Relaxed structures: P63/mmc MoS2(0001) on P21/m PbTi3O7(001)

8 cells of MoS2(0001) on 3 of PbTi3O7(001), with [11-20] along [100]; the film is strained by +3.9% and +3.7% in the plane and −1.5% along its normal. The learned potential PET-MAD placed the film on the substrate, for up to three pairs of terminations. DFT then relaxed up to 6 Å on each side of the interface, with the rest of the substrate held and the rest of the film rigid, and the same atoms of each slab alone.

The strained slab of P63/mmc MoS2(0001) alone (32 Mo and 64 S atoms), relaxed in r2SCAN+rVV10:
96
Lattice="0 6.5848 0 -11.4238 0 0 0 0 34.56" pbc="T T F"
S -8.875 0.755 6.606
S -3.163 0.755 6.606
S -6.018 2.401 6.606
S -0.307 2.401 6.606
S -8.875 4.047 6.606
S -3.162 4.047 6.606
S -6.019 5.694 6.607
S -0.307 5.693 6.606
Mo -6.971 0.755 8.124
Mo -1.259 0.755 8.124
Mo -9.827 2.401 8.124
Mo -4.115 2.401 8.124
Mo -6.971 4.047 8.124
Mo -1.259 4.047 8.124
Mo -9.827 5.693 8.124
Mo -4.115 5.693 8.124
S -8.874 0.754 9.643
S -3.162 0.754 9.643
S -6.018 2.401 9.643
S -0.306 2.401 9.643
S -8.874 4.047 9.642
S -3.162 4.047 9.643
S -6.018 5.693 9.642
S -0.306 5.693 9.643
S -6.972 0.734 12.701
S -1.26 0.734 12.701
S -9.828 2.38 12.701
S -4.116 2.38 12.701
S -6.972 4.026 12.701
S -1.26 4.026 12.701
S -9.828 5.672 12.701
S -4.116 5.672 12.701
Mo -8.877 0.734 14.225
Mo -3.165 0.734 14.225
Mo -6.021 2.38 14.225
Mo -0.309 2.38 14.225
Mo -8.877 4.027 14.225
Mo -3.165 4.027 14.225
Mo -6.021 5.673 14.225
Mo -0.309 5.673 14.225
S -6.974 0.733 15.749
S -1.262 0.733 15.749
S -9.83 2.379 15.749
S -4.118 2.379 15.749
S -6.974 4.026 15.749
S -1.262 4.026 15.749
S -9.83 5.672 15.749
S -4.118 5.672 15.749
S -8.879 0.734 18.811
S -3.167 0.734 18.811
S -6.023 2.38 18.811
S -0.311 2.38 18.811
S -8.879 4.026 18.811
S -3.167 4.026 18.811
S -6.023 5.672 18.811
S -0.311 5.672 18.811
Mo -6.974 0.733 20.333
Mo -1.262 0.733 20.333
Mo -9.83 2.379 20.333
Mo -4.118 2.379 20.333
Mo -6.974 4.025 20.333
Mo -1.262 4.025 20.333
Mo -9.83 5.672 20.333
Mo -4.118 5.672 20.333
S -8.879 0.732 21.857
S -3.167 0.732 21.857
S -6.023 2.378 21.857
S -0.311 2.378 21.857
S -8.879 4.024 21.857
S -3.167 4.024 21.857
S -6.023 5.67 21.857
S -0.311 5.67 21.857
S -6.972 0.738 24.893
S -1.26 0.738 24.893
S -9.828 2.384 24.893
S -4.116 2.384 24.893
S -6.972 4.03 24.893
S -1.26 4.03 24.893
S -9.828 5.676 24.893
S -4.116 5.676 24.893
Mo -8.876 0.737 26.417
Mo -3.164 0.737 26.417
Mo -6.021 2.383 26.417
Mo -0.308 2.383 26.417
Mo -8.876 4.029 26.417
Mo -3.164 4.029 26.417
Mo -6.021 5.675 26.417
Mo -0.308 5.675 26.417
S -6.972 0.736 27.939
S -1.26 0.736 27.939
S -9.828 2.382 27.939
S -4.116 2.382 27.939
S -6.972 4.029 27.939
S -1.26 4.029 27.939
S -9.828 5.675 27.939
S -4.116 5.675 27.939

The interface (32 Mo, 84 O, 12 Pb, 64 S and 36 Ti atoms), relaxed in r2SCAN+rVV10:
228
Lattice="0 6.5848 0 -11.4238 0 0 0 0 57.6" pbc="T T F"
O -10.469 0.889 6.596
O -6.661 0.889 6.596
O -2.853 0.889 6.596
O -10.469 3.872 7.075
O -6.661 3.872 7.075
O -2.853 3.872 7.075
Ti -10.468 5.826 7.323
Ti -6.66 5.826 7.323
Ti -2.852 5.826 7.323
O -8.566 5.766 7.616
O -4.758 5.766 7.616
O -0.95 5.766 7.616
Ti -10.468 2.302 7.873
Ti -6.66 2.302 7.873
Ti -2.852 2.302 7.873
O -8.566 1.983 8.455
O -4.758 1.983 8.455
O -0.95 1.983 8.455
O -10.469 6.561 9.082
O -6.661 6.561 9.082
O -2.853 6.561 9.082
Ti -8.565 6.417 9.492
Ti -4.757 6.417 9.492
Ti -0.949 6.417 9.492
O -10.47 2.863 9.873
O -6.662 2.863 9.873
O -2.854 2.863 9.873
O -8.564 4.82 10.205
O -4.756 4.82 10.205
O -0.948 4.82 10.205
Ti -8.57 2.895 10.339
Ti -4.762 2.895 10.339
Ti -0.954 2.895 10.339
O -8.569 0.94 11.002
O -4.761 0.94 11.002
O -0.953 0.94 11.002
O -8.568 3.151 12.162
O -4.76 3.151 12.162
O -0.952 3.151 12.162
Pb -10.472 4.875 12.413
Pb -6.664 4.875 12.413
Pb -2.856 4.875 12.413
Ti -8.568 1.275 12.944
Ti -4.76 1.275 12.944
Ti -0.952 1.275 12.944
O -10.472 1.482 13.231
O -6.664 1.482 13.231
O -2.856 1.482 13.231
O -8.568 6.071 13.432
O -4.76 6.071 13.432
O -0.952 6.071 13.432
O -10.472 4.048 14.601
O -6.664 4.048 14.601
O -2.856 4.048 14.601
O -8.568 2.053 14.802
O -4.76 2.053 14.802
O -0.952 2.053 14.802
Ti -10.472 2.26 15.089
Ti -6.664 2.26 15.089
Ti -2.856 2.26 15.089
Pb -8.568 5.244 15.62
Pb -4.76 5.244 15.62
Pb -0.952 5.244 15.62
O -10.472 0.384 15.871
O -6.664 0.384 15.871
O -2.856 0.384 15.871
O -10.472 2.64 17.045
O -6.664 2.64 17.045
O -2.856 2.64 17.045
Ti -10.472 0.667 17.669
Ti -6.664 0.667 17.669
Ti -2.856 0.667 17.669
O -10.472 5.335 17.957
O -6.664 5.335 17.957
O -2.856 5.335 17.957
O -8.568 0.746 18.073
O -4.76 0.746 18.073
O -0.952 0.746 18.073
Ti -10.472 3.701 18.637
Ti -6.664 3.701 18.637
Ti -2.856 3.701 18.637
O -8.568 3.442 19.099
O -4.76 3.442 19.099
O -0.952 3.442 19.099
O -10.472 1.618 19.547
O -6.664 1.618 19.547
O -2.856 1.618 19.547
Ti -8.568 1.359 20.009
Ti -4.76 1.359 20.009
Ti -0.952 1.359 20.009
O -10.472 4.314 20.573
O -6.664 4.314 20.573
O -2.856 4.314 20.573
O -8.568 6.31 20.689
O -4.76 6.31 20.689
O -0.952 6.31 20.689
Ti -8.568 4.393 20.977
Ti -4.76 4.393 20.977
Ti -0.952 4.393 20.977
O -8.567 2.409 21.598
O -4.763 2.402 21.603
O -0.949 2.402 21.603
O -8.571 4.65 22.78
O -4.752 4.647 22.775
O -0.958 4.646 22.776
Pb -10.469 6.278 23.36
Pb -6.669 6.275 23.364
Pb -2.856 6.274 23.364
Ti -8.568 2.764 23.495
Ti -4.764 2.758 23.499
Ti -0.947 2.757 23.501
O -10.472 2.982 23.78
O -6.665 2.988 23.778
O -2.856 2.972 23.77
O -8.567 1.016 24.168
O -4.766 1.019 24.211
O -0.95 1.017 24.212
O -8.567 3.515 25.317
O -4.755 3.573 25.285
O -0.957 3.562 25.29
Ti -10.48 3.721 25.596
Ti -6.656 3.716 25.595
Ti -2.856 3.685 25.58
O -10.473 5.569 25.634
O -6.665 5.564 25.639
O -2.849 5.554 25.647
Pb -4.757 0.716 26.51
Pb -0.97 0.718 26.507
Pb -8.576 0.904 26.502
O -2.863 2.25 26.705
O -6.631 2.343 26.784
O -10.496 2.368 26.801
S -11.312 1.478 29.7
S -5.591 1.488 29.701
S -8.452 3.126 29.678
S -2.739 3.141 29.693
S -11.311 4.775 29.678
S -5.593 4.776 29.677
S -8.447 6.409 29.699
S -2.739 6.425 29.685
Mo -9.403 1.482 31.204
Mo -3.688 1.492 31.21
Mo -6.551 3.132 31.203
Mo -0.839 3.131 31.209
Mo -9.407 4.765 31.206
Mo -3.692 4.777 31.21
Mo -6.541 6.42 31.209
Mo -0.834 6.42 31.213
S -11.305 1.483 32.729
S -5.595 1.488 32.728
S -8.452 3.125 32.724
S -2.738 3.135 32.733
S -11.306 4.772 32.727
S -5.596 4.775 32.725
S -8.451 6.417 32.723
S -2.74 6.425 32.727
S -9.405 1.484 35.812
S -3.693 1.484 35.812
S -6.549 3.13 35.812
S -0.837 3.13 35.812
S -9.405 4.777 35.812
S -3.693 4.777 35.812
S -6.549 6.423 35.812
S -0.837 6.423 35.812
Mo -11.309 1.484 37.336
Mo -5.597 1.484 37.336
Mo -8.453 3.131 37.336
Mo -2.741 3.131 37.336
Mo -11.309 4.777 37.336
Mo -5.597 4.777 37.336
Mo -8.453 6.423 37.336
Mo -2.741 6.423 37.336
S -9.406 1.483 38.86
S -3.694 1.483 38.86
S -6.55 3.13 38.86
S -0.838 3.13 38.86
S -9.406 4.776 38.86
S -3.694 4.776 38.86
S -6.55 6.422 38.86
S -0.838 6.422 38.86
S -11.311 1.484 41.922
S -5.599 1.484 41.922
S -8.456 3.13 41.922
S -2.744 3.13 41.922
S -11.311 4.777 41.922
S -5.599 4.777 41.922
S -8.456 6.423 41.922
S -2.744 6.423 41.922
Mo -9.407 1.483 43.445
Mo -3.695 1.483 43.445
Mo -6.551 3.13 43.445
Mo -0.839 3.13 43.445
Mo -9.407 4.776 43.445
Mo -3.695 4.776 43.445
Mo -6.551 6.422 43.445
Mo -0.839 6.422 43.445
S -11.311 1.482 44.968
S -5.599 1.482 44.968
S -8.455 3.128 44.968
S -2.743 3.128 44.968
S -11.311 4.775 44.968
S -5.599 4.775 44.968
S -8.455 6.421 44.968
S -2.743 6.421 44.968
S -9.404 1.488 48.004
S -3.692 1.488 48.004
S -6.548 3.134 48.004
S -0.836 3.134 48.004
S -9.404 4.78 48.004
S -3.692 4.78 48.004
S -6.548 6.426 48.004
S -0.836 6.426 48.004
Mo -11.309 1.487 49.528
Mo -5.597 1.487 49.528
Mo -8.453 3.133 49.528
Mo -2.741 3.133 49.528
Mo -11.309 4.779 49.528
Mo -5.597 4.779 49.528
Mo -8.453 6.425 49.528
Mo -2.741 6.425 49.528
S -9.405 1.486 51.05
S -3.693 1.486 51.05
S -6.549 3.133 51.05
S -0.837 3.133 51.05
S -9.405 4.779 51.05
S -3.693 4.779 51.05
S -6.549 6.425 51.05
S -0.837 6.425 51.05
